Relaxed point defects in Dy3NTe3 (P21/c)

Each is one defect in a periodic cell, named by the atoms that it adds and removes. Nearby atoms may have rearranged, and its site needn't be the most stable one. Unless it was free, the lattice is the bulk crystal's, which may come from another functional.

Dy in place of one N atom (Dy25N7Te24, charge +5, atomic moments summing to 0.6 μB), relaxed in r2SCAN+rVV10:
56
Lattice="-5.26 0 -8.1201 0 -11.8867 0 -10.8522 0 8.1515" pbc="T T T"
Te -5.751 -8.662 -6.726
Te -6.339 -2.86 -5.652
Dy -5.508 -11.605 -5.182
Dy -8.329 -9.339 -5.133
N -7.743 -11.42 -4.98
Te -8.571 -6.176 -4.477
Te -10.37 -2.165 -4.108
Te -2.986 -9.81 -3.966
Te -4.748 -5.604 -3.708
N -5.658 -0.387 -3.046
Dy -5.008 -2.45 -2.891
Dy -7.915 -0.211 -2.831
Dy -2.042 -4.903 -2.562
Te -7.012 -8.913 -2.383
Dy -9.879 -4.699 -2.335
Dy -12.692 -11.124 -1.7
Dy -4.788 -10.864 -1.632
Dy -1.769 -8.638 -1.387
Te -7.551 -3.157 -1.423
Dy -9.736 -8.414 -1.172
N -1.281 -6.457 -1.157
Dy -6.142 -5.975 -0.956
Te -2.022 -11.718 -0.658
N -9.909 -6.203 -0.633
Te -9.894 -11.49 -0.47
Te -3.759 -3.758 -0.267
Te -11.772 -3.034 -0.328
Dy -11.972 -5.917 -0.061
Te -12.696 -8.706 0.254
Te -4.281 -8.114 0.279
Te -14.358 -0.234 0.643
Te -6.114 -0.189 0.707
Dy -1.914 -5.887 0.935
N -6.748 -5.488 1.119
Dy -8.938 -5.689 1.345
Dy -14.471 -3.143 1.312
Dy -6.319 -3.303 1.389
Te -8.356 -8.673 1.593
Dy -3.367 -0.962 1.753
Dy -11.489 -0.828 1.759
Te -9.133 -2.779 2.382
Dy -14.251 -7.362 2.593
Dy -6.002 -6.991 2.571
Dy -8.257 -11.643 2.937
Dy -11.002 -9.32 2.871
Te -11.541 -6.066 3.087
N -10.495 -11.397 3.151
Te -13.093 -2.206 3.952
Te -5.801 -9.647 4.304
Te -7.502 -5.82 4.986
N -8.475 -0.541 5.037
Dy -7.971 -2.647 5.152
Dy -10.701 -0.284 5.252
Te -9.851 -9.168 5.645
Te -10.523 -3.358 6.671
Dy -9.968 -6.415 6.851

Dy in place of one N atom (Dy25N7Te24, charge -1, atomic moments summing to 2.1 μB), relaxed in r2SCAN+rVV10:
56
Lattice="-5.26 0 -8.1201 0 -11.8867 0 -10.8522 0 8.1515" pbc="T T T"
Te -5.748 -8.683 -6.646
Te -6.27 -2.817 -5.625
Dy -8.36 -9.357 -5.264
Dy -5.474 -11.605 -5.219
N -7.731 -11.439 -5.063
Te -8.577 -6.17 -4.51
Te -10.318 -2.262 -4.207
Te -3.082 -9.553 -3.962
Te -4.819 -5.696 -3.472
N -5.631 -0.375 -3.076
Dy -4.978 -2.459 -2.872
Dy -7.904 -0.232 -2.934
Dy -2.094 -4.905 -2.481
Te -7.157 -9.059 -2.437
Dy -9.961 -4.776 -2.256
Dy -12.688 -11.112 -1.684
Dy -4.784 -10.799 -1.689
Te -7.579 -3.112 -1.506
Dy -1.782 -8.505 -1.312
N -1.289 -6.375 -1.075
Dy -9.805 -8.447 -1.004
Dy -6.94 -6.168 -1.04
Te -2.036 -11.674 -0.734
N -9.3 -6.257 -0.701
Te -9.849 -11.608 -0.535
Te -11.722 -3.039 -0.361
Te -3.668 -3.624 -0.194
Te -4.389 -8.108 0.193
Dy -11.932 -5.93 0.176
Te -12.591 -8.782 0.343
Te -14.364 -0.335 0.595
Te -6.067 -0.159 0.714
Dy -1.622 -5.72 1.05
N -6.826 -5.495 1.094
Dy -14.438 -3.491 1.204
Dy -6.33 -3.366 1.255
Dy -9.005 -5.773 1.525
Te -8.351 -8.755 1.666
Dy -3.323 -1.024 1.67
Dy -11.547 -0.824 1.734
Dy -14.288 -6.958 2.331
Te -9.125 -2.766 2.341
Dy -5.996 -6.975 2.504
Dy -8.298 -11.647 2.904
Dy -11.074 -9.266 2.985
N -10.531 -11.392 3.15
Te -11.458 -6.137 3.325
Te -13.126 -2.257 3.885
Te -5.781 -9.649 4.321
Te -7.443 -5.855 4.998
N -8.44 -0.53 5.006
Dy -7.918 -2.65 5.122
Dy -10.671 -0.267 5.245
Te -9.843 -9.153 5.767
Te -10.533 -3.225 6.558
Dy -9.908 -6.216 6.905

Dy in place of one N atom (Dy25N7Te24, charge -3, atomic moments summing to 0.8 μB), relaxed in r2SCAN+rVV10:
56
Lattice="-5.26 0 -8.1201 0 -11.8867 0 -10.8522 0 8.1515" pbc="T T T"
Te -5.714 -8.684 -6.651
Te -6.3 -2.821 -5.618
Dy -8.331 -9.323 -5.266
Dy -5.479 -11.599 -5.213
N -7.732 -11.425 -5.064
Te -8.577 -6.157 -4.508
Te -10.316 -2.267 -4.198
Te -3.085 -9.548 -3.966
Te -10.998 -9.672 -3.789
Te -4.824 -5.688 -3.478
N -5.63 -0.372 -3.076
Dy -4.998 -2.471 -2.864
Dy -7.901 -0.213 -2.938
Dy -2.091 -4.905 -2.515
Te -7.146 -9.044 -2.422
Dy -9.979 -4.805 -2.235
Dy -12.692 -11.106 -1.687
Dy -4.781 -10.782 -1.698
Te -7.614 -3.102 -1.508
Dy -1.779 -8.52 -1.318
N -1.307 -6.379 -1.091
Dy -9.803 -8.439 -0.951
Dy -6.959 -6.156 -1.022
Te -2.032 -11.673 -0.734
N -9.279 -6.264 -0.66
Te -9.844 -11.624 -0.546
Te -11.763 -3.052 -0.361
Te -3.664 -3.603 -0.212
Te -4.359 -8.11 0.206
Dy -11.943 -5.955 0.179
Te -12.584 -8.808 0.351
Te -14.369 -0.35 0.604
Te -6.058 -0.16 0.718
Dy -1.644 -5.734 1.027
N -6.79 -5.493 1.089
Dy -14.452 -3.497 1.226
Dy -6.323 -3.367 1.243
Dy -8.981 -5.8 1.577
Te -8.328 -8.774 1.688
Dy -3.321 -1.017 1.674
Dy -11.55 -0.828 1.727
Dy -14.282 -6.928 2.293
Te -9.13 -2.774 2.327
Dy -6.001 -6.988 2.512
Dy -8.313 -11.663 2.89
Dy -11.079 -9.25 2.976
N -10.538 -11.393 3.146
Te -11.449 -6.126 3.296
Te -13.145 -2.231 3.883
Te -7.468 -5.859 4.988
N -8.44 -0.526 4.998
Dy -7.909 -2.658 5.102
Dy -10.666 -0.251 5.242
Te -9.829 -9.145 5.76
Te -10.531 -3.219 6.55
Dy -9.923 -6.211 6.907

Dy in place of one Te atom (Dy25N8Te23, charge +1, atomic moments summing to 1.4 μB), relaxed in r2SCAN+rVV10:
56
Lattice="-5.26 0 -8.1201 0 -11.8867 0 -10.8522 0 8.1515" pbc="T T T"
Dy -6.444 -5.714 -6.97
Te -5.853 -8.772 -6.567
Te -6.177 -2.892 -5.59
Dy -5.522 -11.652 -5.165
N -7.78 -11.63 -5.164
Te -8.529 -6.632 -4.592
Te -10.242 -2.384 -4.147
Te -3.155 -9.604 -3.932
Te -4.657 -5.654 -3.482
Dy -6.096 -8.306 -3.408
N -5.749 -0.492 -3.053
Dy -8.006 -0.157 -2.994
Dy -5.072 -2.528 -2.789
Dy -1.911 -4.853 -2.366
Dy -9.957 -4.928 -2.318
Dy -4.825 -10.977 -1.685
Dy -12.746 -10.8 -1.573
Dy -9.353 -8.453 -1.395
Te -7.725 -2.982 -1.399
Dy -1.792 -8.41 -1.315
N -1.097 -6.359 -0.99
N -8.978 -6.316 -0.958
Dy -6.752 -5.857 -1.007
Te -9.974 -11.59 -0.573
Te -2.049 -11.615 -0.641
Te -4.743 -8.168 -0.243
Te -3.806 -3.907 -0.108
Te -11.629 -3.667 -0.065
Te -12.319 -8.121 0.1
Te -14.174 -0.25 0.729
Te -5.938 -0.082 0.904
N -15.046 -5.588 0.997
Dy -9.28 -5.725 1.182
N -7.029 -5.444 1.171
Dy -14.351 -3.513 1.312
Dy -6.477 -3.345 1.412
Te -8.47 -8.73 1.583
Dy -3.267 -1.314 1.621
Dy -11.398 -0.998 1.745
Dy -3.47 -9.815 2.273
Dy -14.118 -7.062 2.31
Dy -6.151 -6.976 2.445
Te -9.106 -2.778 2.68
Dy -11.145 -9.363 2.848
Dy -8.257 -11.59 3.028
N -10.529 -11.44 3.16
Te -11.447 -6.168 3.451
Te -13.145 -2.212 4.018
Te -5.765 -9.664 4.261
Te -7.457 -5.717 4.802
N -8.379 -0.394 5.15
Dy -10.636 -0.266 5.29
Dy -7.724 -2.468 5.411
Te -9.938 -9.112 5.683
Te -10.402 -3.16 6.674
Dy -9.663 -6.224 6.971

Dy in place of one Te atom (Dy25N8Te23, charge +3, atomic moments summing to 1.2 μB), relaxed in r2SCAN+rVV10:
56
Lattice="-5.26 0 -8.1201 0 -11.8867 0 -10.8522 0 8.1515" pbc="T T T"
Dy -6.437 -5.71 -6.96
Te -5.85 -8.787 -6.568
Te -6.194 -2.908 -5.556
Dy -5.522 -11.752 -5.217
N -7.781 -11.619 -5.178
Te -8.499 -6.716 -4.55
Te -10.234 -2.392 -4.158
Te -3.205 -9.614 -3.961
Dy -5.999 -8.218 -3.49
Te -4.655 -5.63 -3.482
N -5.766 -0.456 -3.064
Dy -8.056 -0.266 -3.033
Dy -5.077 -2.507 -2.757
Dy -9.968 -4.907 -2.295
Dy -1.904 -4.811 -2.34
Dy -4.776 -10.999 -1.673
Dy -12.74 -10.808 -1.595
Te -7.725 -2.992 -1.384
Dy -9.492 -8.392 -1.306
Dy -1.784 -8.375 -1.344
N -1.099 -6.343 -0.978
N -9.01 -6.294 -0.909
Dy -6.802 -5.864 -0.947
Te -9.928 -11.566 -0.577
Te -2.031 -11.594 -0.621
Te -4.787 -8.175 -0.328
Te -3.825 -3.939 -0.087
Te -11.632 -3.669 -0.053
Te -12.326 -8.13 0.085
Te -14.153 -0.242 0.708
Te -5.924 -0.091 0.881
N -15.041 -5.573 0.994
Dy -9.303 -5.693 1.245
N -7.03 -5.434 1.191
Dy -14.349 -3.495 1.315
Dy -6.487 -3.332 1.435
Te -8.453 -8.718 1.597
Dy -3.26 -1.346 1.597
Dy -11.386 -1 1.742
Dy -3.494 -9.871 2.129
Dy -14.089 -7.051 2.267
Dy -6.146 -6.968 2.47
Te -9.112 -2.786 2.706
Dy -11.123 -9.369 2.848
Dy -8.249 -11.604 3.015
N -10.517 -11.441 3.153
Te -11.467 -6.19 3.497
Te -13.17 -2.175 4.029
Te -5.669 -9.713 4.244
Te -7.45 -5.721 4.805
N -8.368 -0.393 5.139
Dy -10.625 -0.268 5.284
Dy -7.722 -2.464 5.427
Te -9.937 -9.11 5.687
Te -10.403 -3.138 6.687
Dy -9.667 -6.195 6.959

Dy in place of one Te atom (Dy25N8Te23, charge +5), relaxed in r2SCAN+rVV10:
56
Lattice="-5.26 0 -8.1201 0 -11.8867 0 -10.8522 0 8.1515" pbc="T T T"
Dy -6.424 -5.695 -6.959
Te -5.825 -8.782 -6.606
Te -6.21 -2.914 -5.515
Dy -5.531 -11.767 -5.239
N -7.795 -11.619 -5.165
Te -8.457 -6.878 -4.416
Te -10.217 -2.439 -4.168
Te -3.191 -9.623 -4.006
Dy -5.824 -8.161 -3.609
Te -4.653 -5.584 -3.506
Dy -8.127 -0.385 -3.057
N -5.799 -0.376 -3.045
Dy -5.102 -2.469 -2.741
Dy -9.97 -4.886 -2.256
Dy -1.89 -4.761 -2.334
Dy -4.616 -11.089 -1.649
Dy -12.756 -10.828 -1.617
Dy -1.764 -8.334 -1.394
Te -7.731 -2.98 -1.347
Dy -9.725 -8.347 -1.24
N -1.105 -6.317 -0.974
N -9.004 -6.307 -0.889
Dy -6.817 -5.82 -0.918
Te -1.925 -11.584 -0.553
Te -9.887 -11.531 -0.602
Te -4.949 -8.279 -0.489
Te -3.848 -3.976 -0.08
Te -11.638 -3.676 -0.04
Te -12.396 -8.153 0.089
Te -14.135 -0.226 0.716
Te -5.897 -0.101 0.854
N -15.048 -5.537 0.996
N -7.016 -5.441 1.203
Dy -9.306 -5.682 1.281
Dy -14.355 -3.448 1.321
Dy -6.493 -3.331 1.47
Te -8.461 -8.712 1.575
Dy -3.256 -1.376 1.586
Dy -11.367 -0.997 1.723
Dy -3.503 -9.909 2.109
Dy -14.054 -6.991 2.249
Dy -6.165 -6.984 2.497
Te -9.122 -2.797 2.724
Dy -11.1 -9.369 2.841
Dy -8.24 -11.607 2.997
N -10.506 -11.438 3.133
Te -11.459 -6.191 3.53
Te -13.208 -2.118 4.049
Te -5.678 -9.748 4.222
Te -7.423 -5.742 4.825
N -8.369 -0.401 5.121
Dy -10.621 -0.27 5.259
Dy -7.728 -2.468 5.431
Te -9.939 -9.1 5.678
Te -10.405 -3.108 6.702
Dy -9.669 -6.164 6.956

Dy in place of one Te atom (Dy25N8Te23, charge -1, atomic moments summing to 1.4 μB), loosely relaxed in r2SCAN+rVV10:
56
Lattice="-5.26 0 -8.1201 0 -11.8867 0 -10.8522 0 8.1515" pbc="T T T"
Dy -6.454 -5.741 -6.956
Te -5.775 -8.774 -6.608
Te -6.216 -2.892 -5.604
N -7.775 -11.649 -5.165
Dy -5.526 -11.619 -5.161
Te -8.53 -6.552 -4.57
Te -10.254 -2.386 -4.157
Te -3.153 -9.59 -3.911
Te -4.633 -5.669 -3.462
Dy -6.131 -8.339 -3.423
N -5.724 -0.498 -3.056
Dy -7.97 -0.122 -2.993
Dy -5.062 -2.531 -2.805
Dy -1.922 -4.862 -2.364
Dy -9.968 -4.934 -2.312
Dy -4.835 -10.967 -1.666
Dy -12.738 -10.784 -1.586
Dy -9.29 -8.471 -1.484
Te -7.724 -3.009 -1.435
Dy -1.81 -8.429 -1.279
N -1.112 -6.356 -0.987
N -8.98 -6.317 -0.966
Dy -6.743 -5.892 -1.015
Te -2.024 -11.645 -0.68
Te -9.979 -11.588 -0.602
Te -4.701 -8.178 -0.141
Te -3.806 -3.895 -0.099
Te -11.645 -3.661 -0.063
Te -12.316 -8.112 0.111
Te -14.173 -0.245 0.726
Te -6.032 -0.163 0.857
N -15.059 -5.576 1.009
Dy -9.276 -5.756 1.165
N -7.037 -5.461 1.166
Dy -14.382 -3.499 1.316
Dy -6.491 -3.356 1.39
Te -8.485 -8.736 1.568
Dy -3.306 -1.256 1.601
Dy -11.391 -0.978 1.723
Dy -14.127 -7.059 2.316
Dy -6.147 -7 2.443
Dy -3.321 -9.696 2.456
Te -9.121 -2.782 2.677
Dy -11.155 -9.35 2.883
Dy -8.261 -11.578 3.019
N -10.535 -11.435 3.16
Te -11.435 -6.155 3.454
Te -13.129 -2.228 4.001
Te -5.803 -9.657 4.251
Te -7.477 -5.721 4.814
N -8.374 -0.392 5.142
Dy -10.633 -0.27 5.28
Dy -7.724 -2.467 5.389
Te -9.943 -9.119 5.7
Te -10.398 -3.168 6.665
Dy -9.689 -6.254 6.993

Dy in place of one Te atom (Dy25N8Te23, charge -3), relaxed in r2SCAN+rVV10:
56
Lattice="-5.26 0 -8.1201 0 -11.8867 0 -10.8522 0 8.1515" pbc="T T T"
Dy -6.451 -5.751 -6.93
Te -5.765 -8.785 -6.629
Te -6.213 -2.894 -5.587
N -7.772 -11.656 -5.176
Dy -5.525 -11.581 -5.124
Te -8.522 -6.576 -4.552
Te -10.28 -2.383 -4.158
Te -3.157 -9.579 -3.908
Dy -6.111 -8.298 -3.484
Te -4.605 -5.675 -3.412
N -5.726 -0.51 -3.036
Dy -7.958 -0.089 -2.993
Dy -5.058 -2.539 -2.774
Dy -1.917 -4.852 -2.361
Dy -9.976 -4.93 -2.314
Dy -4.852 -10.947 -1.661
Dy -12.722 -10.782 -1.598
Dy -9.194 -8.445 -1.534
Te -7.746 -3.015 -1.453
Dy -1.829 -8.412 -1.268
N -1.105 -6.355 -0.982
N -9.02 -6.306 -0.95
Dy -6.761 -5.922 -1.021
Te -2.052 -11.661 -0.701
Te -9.967 -11.573 -0.601
Te -4.72 -8.189 -0.128
Te -3.789 -3.892 -0.089
Te -11.661 -3.642 -0.074
Te -12.313 -8.133 0.13
Te -14.172 -0.221 0.736
Te -6.055 -0.205 0.841
N -15.066 -5.561 1.013
Dy -9.278 -5.781 1.173
N -7.045 -5.486 1.166
Dy -14.389 -3.492 1.314
Dy -6.483 -3.391 1.347
Te -8.46 -8.749 1.571
Dy -3.314 -1.255 1.609
Dy -11.395 -0.966 1.712
Dy -14.166 -7.046 2.343
Dy -3.291 -9.694 2.439
Dy -6.137 -7.01 2.444
Te -9.121 -2.79 2.655
Dy -11.148 -9.322 2.874
Dy -8.265 -11.578 3.012
N -10.534 -11.424 3.153
Te -11.429 -6.161 3.457
Te -13.113 -2.218 3.997
Te -5.779 -9.675 4.233
Te -7.482 -5.731 4.827
N -8.374 -0.393 5.137
Dy -10.64 -0.264 5.27
Dy -7.744 -2.483 5.367
Te -9.951 -9.138 5.72
Te -10.396 -3.157 6.676
Dy -9.707 -6.253 7.006

Dy in place of one Te atom (Dy25N8Te23, charge +2, atomic moments summing to 0.8 μB), loosely relaxed in r2SCAN+rVV10:
56
Lattice="-5.26 0 -8.1201 0 -11.8867 0 -10.8522 0 8.1515" pbc="T T T"
Dy -6.442 -5.713 -6.97
Te -5.846 -8.784 -6.572
Te -6.183 -2.909 -5.573
Dy -5.511 -11.728 -5.185
N -7.768 -11.636 -5.177
Te -8.519 -6.647 -4.584
Te -10.24 -2.382 -4.15
Te -3.193 -9.606 -3.946
Dy -6.063 -8.247 -3.47
Te -4.651 -5.651 -3.478
N -5.749 -0.485 -3.055
Dy -8.018 -0.192 -3.013
Dy -5.074 -2.524 -2.761
Dy -1.909 -4.826 -2.351
Dy -9.961 -4.92 -2.307
Dy -4.836 -10.978 -1.665
Dy -12.74 -10.794 -1.584
Dy -9.372 -8.435 -1.368
Te -7.725 -2.992 -1.388
Dy -1.799 -8.389 -1.334
N -1.098 -6.348 -0.988
Dy -6.782 -5.873 -0.961
N -8.997 -6.307 -0.933
Te -9.956 -11.581 -0.576
Te -2.061 -11.599 -0.64
Te -4.734 -8.156 -0.252
Te -3.819 -3.927 -0.093
Te -11.631 -3.666 -0.062
Te -12.302 -8.118 0.083
Te -14.163 -0.243 0.712
Te -5.935 -0.097 0.907
N -15.041 -5.582 0.989
Dy -9.303 -5.716 1.21
N -7.038 -5.444 1.186
Dy -14.349 -3.504 1.306
Dy -6.492 -3.341 1.432
Te -8.459 -8.726 1.589
Dy -3.26 -1.334 1.613
Dy -11.394 -1.001 1.743
Dy -3.471 -9.844 2.208
Dy -14.092 -7.064 2.262
Dy -6.15 -6.974 2.466
Te -9.118 -2.785 2.702
Dy -11.136 -9.369 2.845
Dy -8.256 -11.598 3.023
N -10.527 -11.442 3.158
Te -11.462 -6.18 3.477
Te -13.164 -2.196 4.018
Te -5.714 -9.684 4.252
Te -7.457 -5.71 4.803
N -8.375 -0.386 5.147
Dy -10.631 -0.264 5.291
Dy -7.719 -2.458 5.422
Te -9.941 -9.11 5.682
Te -10.404 -3.145 6.679
Dy -9.667 -6.208 6.956

Dy in place of one Te atom (Dy25N8Te23, charge +4, atomic moments summing to 0.5 μB), relaxed in r2SCAN+rVV10:
56
Lattice="-5.26 0 -8.1201 0 -11.8867 0 -10.8522 0 8.1515" pbc="T T T"
Dy -6.43 -5.686 -6.985
Te -5.826 -8.8 -6.636
Te -6.184 -2.913 -5.526
Dy -5.513 -11.769 -5.207
N -7.769 -11.622 -5.188
Te -8.477 -6.748 -4.565
Te -10.2 -2.419 -4.147
Te -3.249 -9.604 -3.97
Te -10.904 -9.735 -3.859
Dy -5.967 -8.17 -3.662
Te -4.662 -5.613 -3.489
N -5.793 -0.412 -3.04
Dy -8.094 -0.262 -3.044
Dy -5.078 -2.464 -2.723
Dy -1.897 -4.786 -2.355
Dy -9.938 -4.93 -2.279
Dy -4.839 -10.962 -1.621
Dy -12.747 -10.827 -1.599
Dy -1.784 -8.342 -1.392
Te -7.728 -2.975 -1.358
Dy -9.589 -8.431 -1.231
N -1.096 -6.323 -0.996
N -8.948 -6.35 -0.92
Dy -6.764 -5.812 -0.913
Te -2.092 -11.58 -0.654
Te -9.932 -11.584 -0.562
Te -4.793 -8.14 -0.341
Te -3.834 -3.945 -0.088
Te -11.618 -3.696 -0.051
Te -12.341 -8.136 0.08
Te -14.157 -0.242 0.706
Te -5.91 -0.09 0.924
N -15.038 -5.561 0.982
N -7.014 -5.431 1.206
Dy -9.288 -5.699 1.251
Dy -14.347 -3.479 1.306
Dy -6.486 -3.322 1.475
Te -8.462 -8.725 1.623
Dy -3.239 -1.362 1.593
Dy -11.389 -1.019 1.75
Dy -3.495 -9.892 2.109
Dy -14.072 -7.022 2.251
Dy -6.147 -6.982 2.484
Te -9.12 -2.804 2.721
Dy -11.131 -9.389 2.851
Dy -8.262 -11.614 3.02
N -10.527 -11.455 3.16
Te -11.46 -6.204 3.502
Te -13.193 -2.16 4.028
Te -7.425 -5.731 4.813
N -8.37 -0.406 5.14
Dy -10.627 -0.282 5.292
Dy -7.71 -2.475 5.429
Te -9.941 -9.117 5.681
Te -10.4 -3.132 6.685
Dy -9.664 -6.186 6.944

Dy in place of one Te atom (Dy25N8Te23, charge -2, atomic moments summing to 0.7 μB), loosely relaxed in r2SCAN+rVV10:
56
Lattice="-5.26 0 -8.1201 0 -11.8867 0 -10.8522 0 8.1515" pbc="T T T"
Dy -6.464 -5.752 -6.948
Te -5.76 -8.77 -6.602
Te -6.225 -2.891 -5.61
N -7.784 -11.656 -5.179
Dy -5.536 -11.605 -5.164
Te -8.527 -6.56 -4.537
Te -10.268 -2.395 -4.165
Te -3.136 -9.588 -3.91
Te -4.626 -5.651 -3.462
Dy -6.09 -8.334 -3.406
N -5.725 -0.499 -3.065
Dy -7.969 -0.115 -3.003
Dy -5.071 -2.533 -2.802
Dy -1.929 -4.864 -2.374
Dy -9.984 -4.929 -2.303
Dy -4.831 -10.972 -1.671
Dy -12.725 -10.777 -1.593
Dy -9.188 -8.446 -1.51
Te -7.736 -3.007 -1.451
Dy -1.831 -8.43 -1.262
N -1.125 -6.358 -0.987
N -9.004 -6.297 -0.951
Dy -6.751 -5.909 -1.015
Te -2.013 -11.654 -0.684
Te -9.973 -11.583 -0.602
Te -4.718 -8.195 -0.128
Te -3.802 -3.905 -0.098
Te -11.659 -3.652 -0.061
Te -12.331 -8.124 0.121
Te -14.172 -0.237 0.729
Te -6.051 -0.174 0.838
N -15.07 -5.568 1.009
Dy -9.276 -5.764 1.176
N -7.046 -5.472 1.176
Dy -14.394 -3.49 1.315
Dy -6.485 -3.37 1.35
Te -8.474 -8.738 1.57
Dy -3.323 -1.251 1.591
Dy -11.388 -0.975 1.715
Dy -14.132 -7.038 2.33
Dy -6.139 -6.997 2.447
Dy -3.298 -9.681 2.467
Te -9.113 -2.781 2.668
Dy -11.152 -9.346 2.881
Dy -8.255 -11.577 3.017
N -10.528 -11.435 3.155
Te -11.419 -6.165 3.466
Te -13.129 -2.225 3.992
Te -5.788 -9.657 4.247
Te -7.488 -5.733 4.828
N -8.369 -0.393 5.139
Dy -10.628 -0.266 5.277
Dy -7.73 -2.473 5.381
Te -9.957 -9.136 5.719
Te -10.405 -3.164 6.663
Dy -9.707 -6.262 6.999
